Relaxed crystal structures

RhW23N48 (C222), relaxed in r2SCAN:
{"group": "C222", "cell": {"a": 11.612, "b": 20.073, "c": 12.777}, "sites": [["Rh", "2a", 0, 0, 0], ["W", "2b", 0, 0.5, 0], ["W", "2c", 0.5, 0, 0.5], ["W", "2d", 0, 0, 0.5], ["W", "4k", 0.25, 0.25, 0.5006], ["W", "4k", 0.25, 0.25, 0.999], ["W", "8l", 0.1227, 0.1236, 0.1648], ["W", "8l", 0.1225, 0.3747, 0.8328], ["W", "8l", 0.1266, 0.125, 0.667], ["W", "8l", 0.1282, 0.3759, 0.3325], ["N", "8l", 0.0045, 0.1434, 0.7549], ["N", "8l", 0.0049, 0.3556, 0.2474], ["N", "8l", 0.0914, 0.053, 0.5836], ["N", "8l", 0.0918, 0.4472, 0.9167], ["N", "8l", 0.0919, 0.4475, 0.4163], ["N", "8l", 0.0931, 0.0512, 0.0815], ["N", "8l", 0.1562, 0.198, 0.5839], ["N", "8l", 0.1574, 0.3023, 0.9155], ["N", "8l", 0.1595, 0.196, 0.0818], ["N", "8l", 0.161, 0.3037, 0.4167], ["N", "8l", 0.2454, 0.394, 0.7466], ["N", "8l", 0.2458, 0.1035, 0.2515]]}

W23TcN48 (C222), relaxed in r2SCAN:
{"group": "C222", "cell": {"a": 11.618, "b": 20.096, "c": 12.776}, "sites": [["W", "2a", 0, 0, 0], ["W", "2b", 0, 0.5, 0], ["W", "2c", 0.5, 0, 0.5], ["W", "4k", 0.25, 0.25, 0], ["W", "4k", 0.25, 0.25, 0.4995], ["W", "8l", 0.1241, 0.1242, 0.6657], ["W", "8l", 0.124, 0.3748, 0.3331], ["W", "8l", 0.1254, 0.1252, 0.1668], ["W", "8l", 0.1266, 0.3756, 0.8327], ["Tc", "2d", 0, 0, 0.5], ["N", "8l", 0.0016, 0.1439, 0.2525], ["N", "8l", 0.0021, 0.3558, 0.7491], ["N", "8l", 0.0892, 0.0518, 0.5808], ["N", "8l", 0.0914, 0.0529, 0.0835], ["N", "8l", 0.0917, 0.4471, 0.4167], ["N", "8l", 0.0917, 0.4474, 0.9165], ["N", "8l", 0.1571, 0.1977, 0.0834], ["N", "8l", 0.1576, 0.3025, 0.4162], ["N", "8l", 0.1594, 0.1962, 0.5826], ["N", "8l", 0.1604, 0.3035, 0.9161], ["N", "8l", 0.248, 0.1041, 0.7496], ["N", "8l", 0.2484, 0.3939, 0.2487]]}

W23TcN48 (C222), relaxed in r2SCANh:
{"group": "C222", "cell": {"a": 11.594, "b": 20.019, "c": 12.75}, "sites": [["W", "2a", 0, 0, 0], ["W", "2b", 0, 0.5, 0], ["W", "2c", 0.5, 0, 0.5], ["W", "4k", 0.25, 0.25, 0], ["W", "4k", 0.25, 0.25, 0.4995], ["W", "8l", 0.1241, 0.1242, 0.6658], ["W", "8l", 0.124, 0.3748, 0.333], ["W", "8l", 0.1254, 0.1252, 0.1667], ["W", "8l", 0.1266, 0.3757, 0.8326], ["Tc", "2d", 0, 0, 0.5], ["N", "8l", 0.0014, 0.1436, 0.2525], ["N", "8l", 0.0021, 0.356, 0.7491], ["N", "8l", 0.0886, 0.0516, 0.5806], ["N", "8l", 0.0915, 0.0529, 0.0835], ["N", "8l", 0.0918, 0.4472, 0.4167], ["N", "8l", 0.0918, 0.4474, 0.9164], ["N", "8l", 0.1571, 0.1977, 0.0833], ["N", "8l", 0.1576, 0.3023, 0.4163], ["N", "8l", 0.1593, 0.1961, 0.5826], ["N", "8l", 0.1605, 0.3035, 0.916], ["N", "8l", 0.2478, 0.1044, 0.7496], ["N", "8l", 0.2485, 0.3936, 0.2487]]}

IrW23N48 (C222), relaxed in r2SCAN:
{"group": "C222", "cell": {"a": 11.612, "b": 20.093, "c": 12.784}, "sites": [["Ir", "2a", 0, 0, 0], ["W", "2b", 0, 0.5, 0], ["W", "2c", 0.5, 0, 0.5], ["W", "2d", 0, 0, 0.5], ["W", "4k", 0.25, 0.25, 0.4999], ["W", "4k", 0.25, 0.25, 0.9995], ["W", "8l", 0.1239, 0.1242, 0.1658], ["W", "8l", 0.1239, 0.3749, 0.8332], ["W", "8l", 0.1256, 0.1252, 0.6666], ["W", "8l", 0.1266, 0.3757, 0.3326], ["N", "8l", 0.0018, 0.1441, 0.7523], ["N", "8l", 0.0023, 0.3557, 0.2487], ["N", "8l", 0.0913, 0.0521, 0.0815], ["N", "8l", 0.0914, 0.0529, 0.5836], ["N", "8l", 0.0917, 0.4474, 0.4165], ["N", "8l", 0.0919, 0.4472, 0.9168], ["N", "8l", 0.157, 0.1977, 0.5833], ["N", "8l", 0.1578, 0.3025, 0.9162], ["N", "8l", 0.1591, 0.1964, 0.0825], ["N", "8l", 0.1603, 0.3035, 0.4162], ["N", "8l", 0.2481, 0.1039, 0.2503], ["N", "8l", 0.2483, 0.3939, 0.7486]]}

AuW23N48 (P1), relaxed in r2SCAN:
{"group": "P1", "cell": {"a": 11.71, "b": 11.698, "c": 12.315, "alpha": 90.4, "beta": 89.57, "gamma": 59.49}, "sites": [["Au", "1a", 0.2439, 0.7516, 0.0018], ["W", "1a", 0.2423, -0.0022, 0.3359], ["W", "1a", 0.0191, 0.2497, 0.1681], ["W", "1a", 0.2424, 0.7473, 0.5009], ["W", "1a", 0.2545, -0.0041, 0.8525], ["W", "1a", 0.0092, 0.249, 0.6768], ["W", "1a", 0.2817, 0.2361, 0.0017], ["W", "1a", 0.2482, 0.4964, 0.3217], ["W", "1a", -0.0046, 0.7478, 0.1502], ["W", "1a", 0.2534, 0.2492, 0.4915], ["W", "1a", 0.243, 0.5023, 0.8484], ["W", "1a", -0.0103, 0.7543, 0.6777], ["W", "1a", 0.7337, 0.7811, -0.0066], ["W", "1a", 0.7619, -0.0032, 0.3383], ["W", "1a", 0.5263, 0.2474, 0.1677], ["W", "1a", 0.745, 0.7534, 0.5083], ["W", "1a", 0.7404, 0.0315, 0.8333], ["W", "1a", 0.4934, 0.2712, 0.6624], ["W", "1a", 0.7679, 0.2681, 0.0016], ["W", "1a", 0.7525, 0.5057, 0.3229], ["W", "1a", 0.4973, 0.7502, 0.1498], ["W", "1a", 0.7582, 0.2557, 0.5007], ["W", "1a", 0.7503, 0.5163, 0.8302], ["W", "1a", 0.4969, 0.7372, 0.6665], ["N", "1a", 0.089, 0.1131, 0.2661], ["N", "1a", 0.4278, 0.7055, 0.0386], ["N", "1a", 0.3001, 0.0957, 0.4124], ["N", "1a", 0.3679, 0.8833, 0.2363], ["N", "1a", 0.1557, 0.2615, 0.1043], ["N", "1a", 0.2014, 0.8989, 0.4266], ["N", "1a", 0.1095, 0.1056, 0.7693], ["N", "1a", 0.394, 0.7007, 0.5776], ["N", "1a", 0.3244, 0.0894, 0.9158], ["N", "1a", 0.3856, 0.8621, 0.7693], ["N", "1a", 0.1197, 0.2771, 0.5889], ["N", "1a", 0.2044, 0.9335, 0.9733], ["N", "1a", 0.1239, 0.5987, 0.2201], ["N", "1a", 0.434, 0.2142, 0.0643], ["N", "1a", 0.2729, 0.6091, 0.4099], ["N", "1a", 0.4071, 0.388, 0.253], ["N", "1a", 0.0605, 0.7996, 0.039], ["N", "1a", 0.1988, 0.3928, 0.4009], ["N", "1a", 0.0926, 0.63, 0.7797], ["N", "1a", 0.3945, 0.2298, 0.5698], ["N", "1a", 0.2888, 0.5712, 0.9598], ["N", "1a", 0.3839, 0.415, 0.7479], ["N", "1a", 0.1019, 0.7806, 0.59], ["N", "1a", 0.2083, 0.3797, 0.9126], ["N", "1a", 0.6173, 0.1, 0.2532], ["N", "1a", 0.8801, 0.7076, 0.0811], ["N", "1a", 0.8005, 0.1055, 0.4208], ["N", "1a", 0.9031, 0.8882, 0.25], ["N", "1a", 0.6435, 0.2886, 0.104], ["N", "1a", 0.7211, 0.8962, 0.4292], ["N", "1a", 0.5919, 0.1278, 0.7503], ["N", "1a", 0.8892, 0.7026, 0.5982], ["N", "1a", 0.7856, 0.1447, 0.8995], ["N", "1a", 0.879, 0.9135, 0.746], ["N", "1a", 0.6073, 0.3042, 0.5818], ["N", "1a", 0.7064, 0.9374, 0.9343], ["N", "1a", 0.6117, 0.6019, 0.2333], ["N", "1a", 0.9292, 0.2115, 0.0659], ["N", "1a", 0.7784, 0.6184, 0.4126], ["N", "1a", 0.9036, 0.4058, 0.2393], ["N", "1a", 0.5924, 0.8175, 0.081], ["N", "1a", 0.7248, 0.3924, 0.4085], ["N", "1a", 0.613, 0.5812, 0.7333], ["N", "1a", 0.8981, 0.2192, 0.5923], ["N", "1a", 0.7601, 0.6564, 0.8885], ["N", "1a", 0.907, 0.3995, 0.7591], ["N", "1a", 0.5926, 0.7954, 0.5884], ["N", "1a", 0.7155, 0.4285, 0.9365]]}

HfW23N48 (C222), relaxed in r2SCAN:
{"group": "C222", "cell": {"a": 11.652, "b": 20.208, "c": 12.859}, "sites": [["Hf", "2a", 0, 0, 0], ["W", "2b", 0, 0.5, 0], ["W", "2c", 0.5, 0, 0.5], ["W", "2d", 0, 0, 0.5], ["W", "4k", 0.25, 0.25, 0.4997], ["W", "4k", 0.25, 0.25, 0.9986], ["W", "8l", 0.1213, 0.3736, 0.3353], ["W", "8l", 0.126, 0.1242, 0.6658], ["W", "8l", 0.1265, 0.1285, 0.1715], ["W", "8l", 0.1264, 0.3759, 0.8333], ["N", "8l", 0.0013, 0.1457, 0.7458], ["N", "8l", 0.0034, 0.3558, 0.7488], ["N", "8l", 0.0914, 0.0524, 0.583], ["N", "8l", 0.0906, 0.4465, 0.4177], ["N", "8l", 0.0907, 0.4474, 0.9166], ["N", "8l", 0.0973, 0.0586, 0.0911], ["N", "8l", 0.1545, 0.301, 0.4176], ["N", "8l", 0.1579, 0.1997, 0.0836], ["N", "8l", 0.1605, 0.3042, 0.9163], ["N", "8l", 0.1626, 0.1956, 0.5826], ["N", "8l", 0.2461, 0.3908, 0.2537], ["N", "8l", 0.2486, 0.1042, 0.7514]]}

W23ReN48 (C222), relaxed in r2SCAN:
{"group": "C222", "cell": {"a": 11.619, "b": 20.11, "c": 12.781}, "sites": [["W", "2a", 0, 0, 0], ["W", "2b", 0, 0.5, 0], ["W", "2c", 0.5, 0, 0.5], ["W", "4k", 0.25, 0.25, 0], ["W", "4k", 0.25, 0.25, 0.4998], ["W", "8l", 0.1249, 0.1252, 0.1667], ["W", "8l", 0.1249, 0.1245, 0.6662], ["W", "8l", 0.1247, 0.3749, 0.3332], ["W", "8l", 0.1255, 0.3753, 0.8331], ["Re", "2d", 0, 0, 0.5], ["N", "8l", 0.0001, 0.1439, 0.2515], ["N", "8l", 0.0006, 0.3558, 0.7499], ["N", "8l", 0.0895, 0.0516, 0.581], ["N", "8l", 0.0913, 0.0529, 0.0836], ["N", "8l", 0.0916, 0.4471, 0.4167], ["N", "8l", 0.0915, 0.4472, 0.9166], ["N", "8l", 0.1578, 0.1974, 0.0834], ["N", "8l", 0.1582, 0.3026, 0.4166], ["N", "8l", 0.159, 0.1964, 0.5831], ["N", "8l", 0.1596, 0.3032, 0.9162], ["N", "8l", 0.2491, 0.1049, 0.7494], ["N", "8l", 0.2499, 0.3941, 0.2498]]}
